Relaxed point defects in CaZrO3 (Pnma)

Each is one defect in a periodic cell, named by the atoms that it adds and removes. Nearby atoms may have rearranged, and its site needn't be the most stable one. Unless it was free, the lattice is the bulk crystal's, which may come from another functional.

One interstitial Be atom (BeCa40O120Zr40, charge +2), relaxed in r2SCAN:
201
Lattice="5.7707 8.013 -11.1571 5.7707 -8.013 -11.1571 -11.5414 8.013 -5.5785" pbc="T T T"
O 3.133 6.004 -25.706
Ca -0.301 6.009 -25.022
O 1.157 4.441 -23.99
O 1.165 7.58 -24.012
O 4.03 4.437 -23.415
O -1.726 7.554 -23.406
Ca 2.596 6.008 -22.389
Zr 0.008 4.022 -22.293
Zr 5.773 3.993 -22.315
Zr 0.008 8.029 -22.329
Ca -2.582 10.047 -22.257
Ca 8.943 1.99 -22.236
O 0.245 6.022 -21.731
O 7.482 0.447 -21.194
O 1.741 3.538 -21.204
O 7.49 3.538 -21.21
O 1.719 8.461 -21.187
O 10.371 0.442 -20.636
O 4.623 3.531 -20.621
O -1.145 8.472 -20.628
O -1.108 3.628 -20.518
O 3.142 6.002 -20.119
O -2.65 6.022 -20.021
Ca 0.336 1.937 -19.728
Ca 6.08 1.988 -19.59
Zr -2.882 8.069 -19.554
Ca 0.305 10.033 -19.604
Zr 2.887 -0.005 -19.509
Zr 8.655 -0.008 -19.508
Zr -2.874 4.011 -19.462
Zr 2.934 3.994 -19.541
Ca -0.299 6.062 -19.478
Zr 2.886 8.001 -19.513
Zr -2.895 12.038 -19.529
O -3.1 2.023 -18.89
O 2.624 2.009 -18.902
O 8.418 2.001 -18.93
O -3.133 10.04 -18.938
O 1.169 4.531 -18.473
O -4.674 7.635 -18.463
O 6.92 -0.465 -18.423
O -4.605 4.501 -18.381
O 6.924 4.468 -18.418
O 1.166 7.511 -18.369
O -4.61 12.487 -18.407
O 4.045 -0.441 -17.83
O 4.03 4.462 -17.824
O -1.767 7.634 -17.831
O -0.266 1.96 -17.459
O -1.782 4.578 -17.506
O 5.555 2.002 -17.322
O -0.222 9.997 -17.325
Ca -3.462 6.207 -17.038
Zr 0.222 3.798 -16.897
Ca 2.596 -2.015 -16.816
Ca 8.371 -2.012 -16.764
Ca 2.605 6.05 -16.805
Zr -0.007 -0.047 -16.736
Zr 5.788 -0.01 -16.733
Zr 5.775 4.014 -16.733
Zr -0.032 8.014 -16.733
Ca -2.594 10.009 -16.676
Zr -5.774 12.031 -16.721
Ca 3.263 1.949 -16.648
Ca -2.601 2.022 -16.624
O -5.623 6.029 -16.162
O 0.239 -2.01 -16.123
O 6.02 -2.001 -16.119
O -0.006 5.901 -16.089
O 6.014 6.015 -16.133
O -5.526 14.023 -16.129
Be -1.458 5.166 -15.884
O 7.524 0.463 -15.66
O 1.773 3.519 -15.673
O -4.052 8.409 -15.676
O 7.537 -4.422 -15.554
O -4.048 0.457 -15.622
O 1.707 0.475 -15.647
O -4.111 3.494 -15.559
O 7.506 3.565 -15.639
O 1.712 8.376 -15.632
O -4.053 11.544 -15.624
O -1.15 3.689 -15.153
O -1.174 0.527 -15.086
O 4.598 0.45 -15.06
O -1.158 8.504 -15.053
O 4.626 3.548 -15.036
O -1.159 11.563 -15.049
O -2.468 5.922 -14.895
O 3.102 -2.007 -14.542
O 3.101 5.993 -14.543
Zr -2.876 -0.017 -13.962
Zr 2.854 0 -13.962
Ca -5.491 1.973 -14.048
Ca 0.279 2.033 -13.995
Ca 6.062 1.99 -14.017
Zr -2.875 8.01 -13.998
Ca -5.486 10.037 -14.003
Ca 0.305 10.018 -14.019
Zr -2.883 12.013 -13.955
Zr 2.887 -4.018 -13.948
Ca 5.44 -1.997 -13.867
Zr -2.937 3.975 -13.901
Zr 2.919 4 -13.925
Ca -6.112 6.012 -13.881
Ca 5.482 6.016 -13.868
Zr 2.898 8.005 -13.934
Ca -0.293 -2.034 -13.847
Ca -0.215 6.034 -13.714
O -3.077 2.021 -13.35
O 2.628 2.004 -13.362
O -3.12 9.967 -13.395
O 1.13 -0.447 -12.858
O -4.578 7.515 -12.873
O 1.153 -3.573 -12.841
O 1.168 4.416 -12.837
O -4.578 4.537 -12.842
O 1.194 7.569 -12.795
O 4.029 -3.568 -12.259
O -1.733 -0.46 -12.271
O 3.994 -0.443 -12.261
O -7.487 4.461 -12.268
O -1.71 4.503 -12.308
O 4.034 4.467 -12.252
O -7.479 7.542 -12.288
O -1.701 7.493 -12.34
O 4.055 7.534 -12.264
O -7.507 12.449 -12.214
O 5.522 -6.012 -11.753
O -5.984 2.017 -11.765
O 5.488 2.026 -11.757
O -0.26 10.005 -11.762
O -0.255 2.003 -11.75
O -5.993 10.018 -11.708
Ca 2.584 -2.019 -11.236
Zr -0.005 -0.007 -11.158
Zr 5.681 0.048 -11.162
Zr -5.765 4.016 -11.15
Ca -3.165 6.026 -11.201
Ca 2.587 6.017 -11.21
Zr -5.765 7.986 -11.187
Zr 5.772 8.01 -11.159
Zr 5.748 -4.018 -11.138
Ca 3.139 2.032 -11.081
Zr -0.004 3.993 -11.137
Zr -0.005 8.025 -11.138
Ca -8.36 10.027 -11.069
Ca -2.602 10.011 -11.102
Ca -2.587 1.973 -11.048
O 0.228 -2.011 -10.574
O -5.525 6.009 -10.557
O 0.215 6.005 -10.581
O 1.712 0.464 -10.05
O -4.032 3.554 -10.055
O -4.037 8.45 -10.062
O 1.711 3.563 -10.027
O 4.595 -4.466 -9.465
O -1.168 0.448 -9.469
O 4.595 0.496 -9.465
O -1.165 3.539 -9.472
O -6.92 3.568 -9.48
O 4.613 3.57 -9.453
O -6.936 8.454 -9.506
O -1.177 8.474 -9.483
O 3.099 -1.999 -8.965
O -8.423 6.021 -8.965
O -2.637 6.006 -8.938
O 3.12 6.004 -8.943
Zr 2.872 -4.007 -8.368
Zr 2.868 0.007 -8.37
Ca 0.289 1.998 -8.423
Zr -2.884 4 -8.355
Zr -8.645 8.018 -8.359
Ca -0.281 -1.985 -8.293
Zr 2.885 4.006 -8.341
Ca -6.071 5.996 -8.294
Ca -0.289 5.994 -8.286
O -3.124 1.993 -7.764
O 2.644 2.003 -7.754
O 1.16 -0.447 -7.253
O -4.611 4.452 -7.259
O -4.615 7.538 -7.264
O -10.378 7.568 -7.266
O 1.167 4.463 -7.23
O -1.722 -0.443 -6.671
O -7.492 4.449 -6.686
O -1.711 4.455 -6.672
O -7.493 7.525 -6.687
O -0.219 2.011 -6.144
Ca 2.594 -2.004 -5.659
Ca -8.96 5.999 -5.669
Zr 0.013 0.004 -5.562
Zr -5.769 3.993 -5.577
Zr 0.005 4.01 -5.556
Ca -2.588 1.973 -5.492
O 1.729 0.483 -4.455
O -4.043 3.526 -4.476
O -1.157 0.45 -3.884
O -1.145 3.555 -3.874
Ca 0.305 1.997 -2.856
O -3.124 1.99 -2.206

One interstitial Cu atom (Ca16CuO48Zr16, charge +3), loosely relaxed in r2SCAN:
81
Lattice="0 0 11.1571 -5.7707 -8.013 5.5785 5.7707 -8.013 5.5785" pbc="T T T"
Ca -0.312 -2.09 2.884
O 1.216 -3.548 3.933
O -1.67 -3.661 4.571
O -0.199 -6.079 4.909
Zr -5.727 -7.978 5.607
Ca 3.288 -6.052 5.598
Ca -2.525 -6.043 5.629
Zr 0.257 -4.253 5.567
O -0.248 -2.165 6.167
Cu -1.96 -2.974 6.253
O 1.734 -7.52 6.623
O 1.938 -4.388 6.611
O -4.075 -7.412 6.73
O -1.177 -7.64 7.241
O 4.574 -7.47 7.209
O -1.046 -4.598 7.301
O -2.678 -10.028 7.768
O 3.094 -9.974 7.856
Zr -2.943 -8.051 8.337
Zr 2.897 -7.944 8.277
Ca -0.333 -9.928 8.417
Ca 0.288 -6.139 8.381
Zr -2.819 -4.105 8.554
Ca -0.22 -1.958 8.565
O 2.681 -5.965 8.938
O -3.175 -6.026 8.973
O 1.032 -8.251 9.399
O 1.183 -11.394 9.471
O -4.674 -8.508 9.48
O 1.247 -3.513 9.537
O -1.67 -11.564 10.038
O 3.958 -8.354 10.038
O -1.827 -8.388 10.065
O -1.667 -3.421 10.051
O -0.144 -13.947 10.59
O -0.365 -5.916 10.593
Ca 2.174 -9.61 10.779
Zr 0.015 -11.955 11.114
Ca -3.09 -10.023 11.108
Zr 5.697 -8.024 11.143
Zr -0.156 -7.892 11.178
Ca 3.176 -6.032 11.222
Zr 0.016 -3.963 11.203
Ca -2.739 -6.139 11.266
O 0.073 -9.918 11.676
O 0.267 -1.947 11.776
O 2.178 -12.001 12.062
O 1.672 -7.608 12.229
O -4.123 -7.762 12.287
O 1.724 -4.486 12.284
O 4.563 -7.541 12.816
O -1.257 -7.412 12.824
O -0.952 -12.35 12.917
O -1.096 -4.282 12.962
O 3.276 -10.05 13.325
O -2.625 -10.006 13.375
Ca 0.297 -5.973 13.811
Zr 2.877 -7.983 13.942
Ca 0.22 -14.077 13.963
Zr -2.818 -12.006 13.987
Ca -0.254 -10.105 13.989
Zr -2.88 -8.026 13.987
O -3.153 -5.991 14.536
O 2.636 -6.026 14.524
O 1.207 -8.579 15.048
O 1.222 -11.614 15.065
O -4.588 -8.428 15.1
O -1.655 -11.563 15.642
O -1.717 -8.477 15.633
O 4.076 -8.386 15.61
O -0.191 -14.051 16.208
Ca -3.157 -10.048 16.635
Ca 2.635 -9.942 16.692
Zr 0.014 -8.085 16.715
Zr 0.02 -12.018 16.775
O 0.297 -10.041 17.353
O 1.754 -12.514 17.868
O -1.139 -12.487 18.43
Ca 0.271 -14.091 19.453
Zr -2.851 -12.028 19.496
Zr 2.837 -12.02 19.518

One interstitial Cu atom (Ca16CuO48Zr16, charge +2, atomic moments summing to 0.9 μB), loosely relaxed in r2SCAN:
81
Lattice="0 0 11.1571 -5.7707 -8.013 5.5785 5.7707 -8.013 5.5785" pbc="T T T"
Ca -0.276 -1.962 2.831
O 1.176 -3.558 3.864
O -1.615 -3.372 4.381
O -0.228 -6.024 4.968
Zr 0.081 -4.027 5.526
Ca -2.554 -6.507 5.604
Ca 3.17 -5.991 5.642
O 0.254 -2.014 6.176
O -4.084 -7.7 6.725
O 1.717 -7.512 6.668
O 1.695 -4.467 6.697
O -1.444 -4.468 6.969
O 4.589 -7.519 7.234
O -1.166 -7.596 7.256
O -2.613 -10.032 7.788
O 3.107 -9.983 7.756
Zr 2.883 -7.976 8.321
Ca 0.265 -6.022 8.269
Zr -2.894 -8.036 8.408
Zr 2.854 -3.988 8.4
Ca -0.324 -1.92 8.426
Ca -0.276 -9.997 8.464
O 2.601 -5.981 8.946
O -3.119 -6.029 8.985
O 1.1 -3.522 9.419
O -4.605 -8.49 9.494
O 1.145 -8.409 9.469
O 1.443 -11.532 9.775
O -1.702 -11.553 10.037
O 4.064 -8.307 10.012
O -1.741 -3.592 10.031
O -1.731 -8.5 10.063
O -0.272 -5.998 10.534
O -0.26 -14 10.557
Ca -3.181 -10.026 11.081
Ca 2.526 -9.509 11.115
Zr 0.026 -4.003 11.131
Zr -0.089 -11.99 11.211
Cu 2.885 -12.011 11.162
Zr -5.745 -8.018 11.166
Zr -0.071 -7.968 11.159
Ca -2.61 -5.973 11.235
Ca 3.201 -6.012 11.187
O 0.19 -2.009 11.706
O 0.208 -9.987 11.762
O 1.741 -7.571 12.229
O 1.761 -4.436 12.216
O -4.036 -7.527 12.261
O 1.608 -12.644 12.354
O -1.129 -4.446 12.834
O -1.179 -12.454 12.874
O 4.614 -7.638 12.853
O -1.158 -7.526 12.851
O 3.057 -10.036 13.341
O -2.649 -10.001 13.354
Ca 0.268 -14.059 13.903
Zr -2.887 -8.012 13.912
Ca 0.3 -6.008 13.874
Zr -2.836 -3.995 13.859
Zr 2.826 -12.02 14.035
Ca -0.31 -10.011 14.017
Zr 2.872 -8.008 13.974
O -3.078 -5.977 14.54
O 2.638 -6.013 14.528
O 1.138 -8.48 15.032
O -4.628 -8.376 15.035
O 1.124 -11.56 15.063
O 4.02 -8.485 15.629
O -1.768 -11.576 15.672
O -1.756 -8.442 15.657
O -0.2 -14.004 16.188
Ca -3.212 -10.006 16.7
Ca 2.595 -10.041 16.663
Zr 0.056 -8.043 16.729
Zr 5.732 -8.001 16.722
Zr -0.036 -12.01 16.758
O 0.255 -10.012 17.356
O 1.736 -12.409 17.857
O -1.102 -12.485 18.478
Ca 0.308 -14.103 19.463
Zr -2.863 -12.028 19.49

One interstitial Cu atom (Ca40CuO120Zr40, charge +1), relaxed in r2SCAN:
201
Lattice="5.7707 8.013 -11.1571 5.7707 -8.013 -11.1571 -11.5414 8.013 -5.5785" pbc="T T T"
O 3.128 5.991 -25.688
Ca -0.3 6.003 -25.029
O 1.149 4.446 -24.004
O 1.159 7.526 -23.977
O 4.035 4.444 -23.414
O -1.729 7.556 -23.427
Ca 2.578 5.985 -22.373
Zr -0.004 4.009 -22.308
Zr 5.768 3.996 -22.319
Zr -0.002 8.014 -22.317
Ca -2.584 10.037 -22.264
Ca 8.95 2.009 -22.233
O 0.229 6.009 -21.712
O 7.496 0.45 -21.219
O 1.728 3.554 -21.21
O 7.497 3.551 -21.214
O 1.722 8.465 -21.202
O -1.164 8.5 -20.654
O 10.364 0.456 -20.635
O 4.612 3.54 -20.631
O -1.16 3.567 -20.617
O -2.672 6.034 -20.139
O 3.125 6.004 -20.113
Ca 0.286 2.006 -19.595
Ca 6.073 2 -19.606
Zr -2.915 4.023 -19.564
Zr -2.885 8.046 -19.584
Ca 0.3 10.015 -19.596
Zr 8.648 -0.007 -19.528
Zr 2.891 3.998 -19.525
Zr 2.887 8.009 -19.526
Zr -2.891 12.017 -19.528
Ca -0.3 6.013 -19.445
O -3.093 2.004 -18.97
O 2.638 1.997 -18.923
O 8.419 2.002 -18.945
O -3.136 10.036 -18.94
O -4.705 4.386 -18.525
O 6.919 -0.458 -18.428
O 1.159 4.445 -18.423
O 6.933 4.466 -18.421
O 1.168 7.55 -18.423
O -4.607 7.602 -18.419
O -4.616 12.487 -18.421
O -1.656 4.639 -17.911
O -1.692 7.691 -17.893
O 4.031 -0.452 -17.834
O 4.044 4.458 -17.84
O -0.277 2.003 -17.314
O 5.531 2.005 -17.337
O -0.201 10.031 -17.317
Ca 2.607 -2.028 -16.812
Ca 8.351 -2.006 -16.834
Ca -2.616 1.486 -16.771
Ca 2.606 6.012 -16.816
Ca -3.211 6.506 -16.755
Zr 0.049 -0.027 -16.733
Zr 5.764 0.001 -16.747
Ca 3.21 2.001 -16.659
Zr 0.062 3.986 -16.724
Zr 5.772 4.009 -16.738
Zr 0.038 8.024 -16.738
Ca -2.565 10.029 -16.675
Cu -2.762 4.013 -16.6
O -5.51 6.013 -16.175
O 0.26 6.015 -16.154
O -5.567 14.002 -16.151
O 0.255 -2.002 -16.127
O 6.005 -2 -16.146
O 6.006 6.011 -16.136
O 7.524 -4.445 -15.666
O 7.492 0.486 -15.657
O -4.029 8.448 -15.657
O -4.1 0.336 -15.563
O 1.731 0.471 -15.636
O 1.748 3.542 -15.648
O 7.503 3.561 -15.64
O 1.742 8.486 -15.634
O -4.044 11.557 -15.64
O -4.118 3.393 -15.539
O -1.184 0.428 -15.066
O -1.17 8.425 -15.066
O -1.159 11.553 -15.052
O 4.614 0.449 -15.046
O -1.115 3.641 -14.991
O 4.613 3.551 -15.05
O 3.123 -2.004 -14.537
O -2.694 5.998 -14.528
O 3.12 6.006 -14.544
Ca -5.483 1.983 -14.04
Ca 0.284 1.987 -14.017
Ca 6.069 2.007 -14.035
Ca -5.476 10.025 -14.008
Ca 0.296 10.004 -14.027
Zr 2.884 -4.014 -13.95
Ca -0.303 -2.018 -13.863
Ca 5.47 -1.977 -13.884
Zr -2.887 -0.031 -13.892
Zr 2.878 -0.001 -13.948
Zr 2.889 4.007 -13.938
Ca -6.061 6.007 -13.888
Ca -0.312 5.997 -13.9
Ca 5.471 6.018 -13.872
Zr -2.887 8.019 -13.904
Zr 2.882 8.01 -13.949
Zr -2.888 12.013 -13.946
Zr -2.881 3.985 -13.839
O 2.638 2.001 -13.354
O -3.106 1.982 -13.303
O -3.128 10.008 -13.344
O 1.145 -0.451 -12.856
O 1.143 7.555 -12.86
O 1.155 -3.557 -12.845
O -4.614 4.478 -12.831
O 1.147 4.454 -12.849
O -4.63 7.564 -12.85
O 4.024 -0.467 -12.258
O -7.499 4.449 -12.264
O 4.031 4.453 -12.26
O -1.738 7.55 -12.252
O 4.028 7.534 -12.265
O -7.505 7.555 -12.261
O -7.5 12.469 -12.263
O 4.027 -3.563 -12.244
O -1.724 -0.489 -12.241
O -1.751 4.463 -12.211
O -6.002 2.004 -11.766
O -0.24 1.999 -11.754
O 5.502 2.004 -11.774
O -0.241 10.008 -11.761
O 5.536 -6.024 -11.74
O -6.014 10.015 -11.743
Zr 5.752 -3.993 -11.188
Ca 2.568 -2.017 -11.234
Zr 0.006 -0.006 -11.151
Zr 5.707 0.033 -11.166
Zr -5.776 4.001 -11.151
Zr 5.764 4 -11.158
Ca -3.201 6.026 -11.202
Ca 2.577 6.001 -11.235
Zr -5.777 8.009 -11.159
Zr 0.006 8.009 -11.162
Zr 5.726 7.989 -11.157
Ca 3.157 2.022 -11.082
Zr 0.01 4.001 -11.147
Ca -8.351 10.019 -11.094
Ca -2.584 10.02 -11.071
Ca -2.574 1.991 -11.033
O 0.239 -2.01 -10.563
O -5.537 6.009 -10.559
O 0.239 6.005 -10.564
O 1.733 0.452 -10.059
O 1.726 3.551 -10.054
O -4.038 8.456 -10.061
O -4.045 3.551 -10.048
O 4.615 -4.449 -9.486
O -1.156 0.455 -9.472
O 4.617 0.462 -9.465
O -1.154 3.546 -9.467
O 4.609 3.54 -9.476
O -6.924 3.556 -9.466
O -6.92 8.465 -9.469
O -1.159 8.464 -9.474
O 3.129 -2.001 -8.969
O -8.417 6.008 -8.988
O -2.648 6.008 -8.952
O 3.121 6.004 -8.966
Zr 2.888 -4.007 -8.377
Zr 2.878 -0.004 -8.363
Ca 0.299 2.001 -8.438
Zr -2.886 4.003 -8.368
Zr 2.886 4.005 -8.365
Zr -8.662 7.987 -8.432
Zr -2.882 8.016 -8.372
Ca -0.299 -2.007 -8.294
Ca -6.069 5.996 -8.297
Ca -0.303 6.004 -8.297
O -3.12 2.001 -7.775
O 2.647 2 -7.777
O 1.154 -0.458 -7.268
O -4.609 4.468 -7.258
O 1.155 4.461 -7.27
O -4.623 7.552 -7.272
O -10.366 7.594 -7.243
O -1.727 -0.455 -6.681
O -7.498 4.465 -6.684
O -1.725 4.456 -6.683
O -7.52 7.57 -6.67
O -0.235 2.002 -6.171
Ca 2.577 -2.021 -5.681
Zr -0.01 -0.002 -5.581
Zr -5.766 4.007 -5.577
Zr -0.003 4.007 -5.584
Ca -8.976 5.981 -5.643
Ca -2.579 2.015 -5.503
O 1.733 0.457 -4.496
O -4.038 3.558 -4.474
O -1.147 0.444 -3.881
O -1.163 3.546 -3.902
Ca 0.301 2.011 -2.847
O -3.122 1.998 -2.192

One interstitial Al atom (AlCa16O48Zr16, charge +3), loosely relaxed in r2SCAN:
81
Lattice="0 0 11.1571 -5.7707 -8.013 5.5785 5.7707 -8.013 5.5785" pbc="T T T"
Ca -0.337 -2.008 2.964
O 1.186 -3.502 3.884
O -1.658 -3.609 4.491
O 0.035 -6.009 5.052
Ca 3.135 -6.01 5.644
Zr 0.126 -3.939 5.577
Ca -1.979 -6.009 5.946
O 0.308 -1.967 6.164
O -4.042 -7.366 6.449
O 1.813 -7.626 6.69
O 1.812 -4.395 6.691
O -1.069 -7.604 7.291
O 4.631 -7.594 7.297
O -1.069 -4.414 7.292
O -2.665 -9.986 7.708
O 3.081 -10.067 7.862
Ca 0.349 -6.01 8.341
Zr 2.859 -12.018 8.436
Ca -0.278 -9.969 8.399
Zr -2.872 -8.029 8.372
Zr 2.886 -8.016 8.416
Zr -2.872 -3.99 8.372
Ca -0.277 -2.049 8.4
O -3.084 -6.009 8.833
O 2.673 -6.01 8.98
O -4.617 -8.388 9.426
O 1.15 -8.445 9.522
O 1.151 -3.574 9.522
O 1.116 -11.538 9.552
O -1.769 -11.476 10.043
O -1.757 -8.441 10.03
O -1.757 -3.579 10.03
O 4.068 -8.505 10.061
O -0.257 -14.022 10.549
O -0.277 -6.01 10.555
Al 1.431 -14.023 10.885
Ca 2.595 -10.039 11.037
Ca -3.172 -9.941 11.138
Zr -0.178 -11.774 11.195
Zr -0.026 -7.957 11.189
Ca -2.64 -6.009 11.212
Zr -0.027 -4.062 11.188
Ca 3.167 -6.008 11.267
O 0.215 -9.953 11.864
O 0.214 -2.066 11.864
O 1.729 -12.666 12.027
O 1.671 -7.518 12.292
O 1.669 -4.503 12.294
O -4.089 -7.494 12.36
O 4.57 -7.583 12.803
O -1.254 -7.487 12.848
O -1.254 -4.535 12.849
O -1.141 -12.438 12.873
O 3.107 -10.047 13.286
O -2.692 -9.967 13.439
Ca 0.271 -14.022 13.92
Zr 2.86 -8.035 13.908
Ca 0.316 -6.012 13.891
Zr 2.86 -3.984 13.908
Zr -2.885 -12.018 13.995
Zr -2.913 -8.016 14.015
Ca -0.337 -10.009 14.122
O 2.715 -6.009 14.516
O 1.154 -11.642 15.005
O 1.185 -8.516 15.04
O -3.327 -6.01 15.008
O -4.655 -8.494 15.132
O -1.702 -11.528 15.639
O 4 -8.556 15.623
O -1.66 -8.412 15.649
O -0.239 -14.023 16.167
Ca -3.176 -9.996 16.615
Zr 0.001 -16.01 16.734
Zr 0.001 -12.035 16.734
Ca 2.598 -10.093 16.717
Zr 0.126 -8.081 16.733
Zr 5.591 -8.259 16.774
O 0.308 -10.052 17.321
O 1.681 -12.539 17.939
O -1.201 -12.449 18.381
Ca 0.16 -14.023 19.333

One interstitial Al atom (AlCa16O48Zr16, charge +1), loosely relaxed in r2SCAN:
81
Lattice="0 0 11.1571 -5.7707 -8.013 5.5785 5.7707 -8.013 5.5785" pbc="T T T"
Zr 2.833 -3.943 2.783
Ca -0.301 -1.906 2.912
O 1.154 -3.457 3.887
O -1.703 -3.586 4.415
O -0.109 -6.009 4.889
Ca -2.309 -6.02 5.382
Ca 3.206 -6.009 5.644
Zr 0.045 -4.012 5.553
O 0.217 -2.027 6.169
O -3.885 -7.572 6.355
O 1.766 -7.558 6.619
O 1.761 -4.464 6.622
O -1.168 -7.602 7.178
O 4.67 -7.618 7.247
O -1.169 -4.413 7.179
O 3.144 -10.015 7.709
O -2.75 -9.918 7.836
Zr 2.851 -11.978 8.348
Zr 2.794 -8.073 8.306
Zr 2.793 -3.947 8.306
Ca -0.432 -9.901 8.376
Zr -2.994 -7.815 8.374
Ca 0.013 -6.008 8.394
Zr -2.993 -4.206 8.372
Ca -0.434 -2.118 8.379
O 2.798 -6.01 8.873
O -2.347 -6.01 9.102
O 1.092 -11.497 9.395
O 1.141 -8.446 9.444
O 1.143 -3.573 9.446
O -4.612 -8.354 9.544
O -1.69 -8.467 10.011
O 4.07 -8.399 10.009
O -1.693 -3.557 10.014
O -1.8 -11.543 10.103
O -0.024 -6.011 10.708
O -0.029 -14.021 10.823
Ca -3.233 -9.909 11.003
Zr -0.087 -11.823 11.067
Ca 2.66 -10.095 11.139
Zr -0.089 -0.194 11.069
Zr -0.022 -8.036 11.159
Ca 2.953 -6.007 11.198
Zr -0.024 -3.984 11.159
Zr 5.73 -8.048 11.278
Ca -2.516 -6.008 11.375
O 0.311 -10.005 11.811
O 0.309 -2.015 11.813
O 1.889 -12.462 11.932
O -4.028 -7.587 12.235
O 1.74 -7.609 12.273
O 1.736 -4.412 12.274
Al 1.077 -14.021 12.359
O -1.105 -12.417 12.819
O -1.186 -7.553 12.808
O -1.186 -4.473 12.809
O 4.666 -7.771 13.02
O -2.626 -10.019 13.289
O 3.02 -10.113 13.419
Ca 0.315 -6.015 13.775
Zr -2.921 -8.054 13.927
Zr 2.835 -8.073 13.943
Ca -0.3 -10.109 14.065
Ca -0.626 -14.019 14.429
O -3.164 -6.01 14.44
O 2.694 -6.008 14.506
O 1.151 -8.56 15.042
O -4.676 -8.542 14.979
O 1.157 -11.68 15.119
O -1.7 -11.636 15.585
O -1.707 -8.421 15.578
O 3.97 -8.485 15.684
O -0.405 -14.023 16.615
Ca 2.541 -10.121 16.581
Ca -3.111 -9.941 16.711
Zr 0.05 -8.007 16.712
Zr -0.041 -11.984 16.855
O 0.218 -9.991 17.323
O 1.741 -12.444 17.813
O -1.106 -12.26 18.597
Ca 0.263 -14.021 19.439

One interstitial Al atom (AlCa16O48Zr16, charge +2, atomic moments summing to 0.5 μB), loosely relaxed in r2SCAN:
81
Lattice="0 0 11.1571 -5.7707 -8.013 5.5785 5.7707 -8.013 5.5785" pbc="T T T"
Zr -2.858 -3.984 2.787
Ca -0.248 -1.932 2.901
O 1.146 -3.527 3.876
O -1.71 -3.499 4.448
O -0.218 -6.01 4.912
Zr 0.007 -4.022 5.547
Ca -2.463 -6.009 5.555
Ca 3.218 -6.008 5.603
Zr 0.011 -0.059 5.722
O 0.245 -2.049 6.182
O 1.743 -7.531 6.63
O -4.067 -7.439 6.556
O 1.741 -4.489 6.633
O -1.188 -7.582 7.199
O 4.753 -7.437 7.187
O -1.188 -4.438 7.2
O 3.22 -9.99 7.714
O -2.754 -9.945 7.774
Zr 2.82 -8.062 8.273
Ca 0.183 -6.01 8.29
Zr 2.821 -3.956 8.273
Zr -2.92 -11.966 8.357
Ca -0.406 -9.907 8.37
Zr -2.976 -7.918 8.372
Ca -0.406 -2.11 8.37
O 2.737 -6.009 8.87
O -2.753 -6.01 9.032
O 1.166 -11.462 9.426
O 1.201 -8.455 9.443
O 1.201 -3.562 9.443
O -4.586 -8.426 9.566
O -1.679 -8.474 9.985
O 4.121 -8.27 9.983
O -1.678 -3.546 9.984
O -1.8 -11.516 10.098
O -0.1 -6.01 10.594
O -0.098 -14.023 10.674
Zr -0.056 -11.8 11.013
Ca -3.216 -9.921 11.033
Zr -0.058 -0.22 11.011
Ca 2.645 -9.944 11.065
Zr -0.02 -8.009 11.137
Zr -0.02 -4.01 11.137
Ca 2.983 -6.009 11.207
Ca -2.555 -6.008 11.305
O 0.299 -9.99 11.785
O 0.3 -2.029 11.785
O 1.702 -12.596 12.136
O 1.758 -7.61 12.234
O 1.756 -4.41 12.236
O -3.979 -7.619 12.256
Al 0.577 -14.025 12.419
O -1.021 -12.595 12.765
O -1.151 -7.541 12.805
O -1.15 -4.477 12.806
O 4.701 -7.822 13.041
O -2.551 -10.042 13.291
O 3.017 -10.087 13.351
Ca 0.312 -6.01 13.828
Zr 2.85 -8.067 13.936
Zr -2.857 -8.035 13.944
Zr 2.795 -12.113 13.95
Ca -0.248 -10.085 14.059
O -3.118 -6.009 14.489
O 2.709 -6.01 14.459
Ca -0.712 -14.022 14.612
O -4.605 -8.569 15.003
O 1.146 -8.493 15.033
O 1.185 -11.607 15.145
O -1.648 -11.763 15.559
O -1.709 -8.52 15.605
O 3.97 -8.519 15.675
Ca -3.124 -10.089 16.643
Ca 2.556 -10.111 16.612
Zr 0.008 -7.997 16.704
O -0.292 -14.023 16.754
Zr 0.011 -11.96 16.878
O 0.245 -9.971 17.34
O 1.791 -12.413 17.835
O -1.069 -12.21 18.62
Ca 0.281 -14.023 19.401
